Gd3SnN (Pm-3m)

This crystal was modelled from Gd3SnO (Pm-3m; itself a constructed crystal) by replacing O by N.

Method
Structure relaxed by PBEsol in the program VASP. Also run on that structure: the hybrid HSE06 (VASP) and optPBE-vdW (VASP). Relaxed separately: the machine-learned potential MACE-MPA-0.

Computing times, on virtual CPUs of a shared Intel Xeon server
Method | k-points | One run
PBEsol (VASP) | 8×8×8 | 5.5 min on 6 CPUs
optPBE-vdW (VASP) | 8×8×8 | 30 min on 1 CPU
HSE06 (VASP) | 6×6×6 | 11 min on 16 CPUs
MACE-MPA-0 | n/a | under 1 s on 1 CPU
One run is the wall time to compute the 5-atom cell from scratch, at fixed geometry with those k-points, plus any analysis of its bands, orbitals and charges, which differs between methods. HSE06 (VASP) takes its exact exchange from every second k-point along each axis.

PBEsol: Without U the 4f levels lie too near the Fermi level. HSE06: An open 4f shell can settle in one of several states. optPBE-vdW: Without U the 4f levels lie too near the Fermi level. HSE06 tends to make a metal's bands too wide and its moments too large, so a GGA is often nearer to measurement. optPBE-vdW is a nonlocal van der Waals functional whose exchange was fitted to molecular dimers. The density of states is a broadened average over interpolated bands, and can be 20% or more from the value at the Fermi level itself. The spins were started parallel, and another order may lie lower.

Properties
Property | Method and value
Formation energy (eV/atom) | PBEsol gives −1.168, MACE-MPA-0 gives −1.089
Spin moment per atom (μB) | PBEsol gives 4.24, HSE06 gives 4.41, optPBE-vdW gives 4.21
Volume per atom (Å³) | PBEsol gives 22.02, MACE-MPA-0 gives 23.03
Bulk modulus (GPa) | MACE-MPA-0 gives 87
Density of states at E_F (states/eV per atom) | PBEsol gives 0.93, HSE06 gives 0.42, optPBE-vdW gives 1.15

It has no band gap in PBEsol, and the states at the Fermi level are mainly Gd f and Gd d. It has none in HSE06 either.

Stability
At 0 K, MACE-MPA-0 finds no imaginary vibration in a supercell of 40 atoms.

Structure
The crystal is cubic (Pm-3m). Its primitive cell in POSCAR format:
Gd3SnN
1.0
-4.7926 0 0
0 -4.7926 0
0 0 4.7926
N Sn Gd
1 1 3
Direct
0.5 0.5 0.5
0 0 0
0 0.5 0.5
0.5 0 0.5
0.5 0.5 0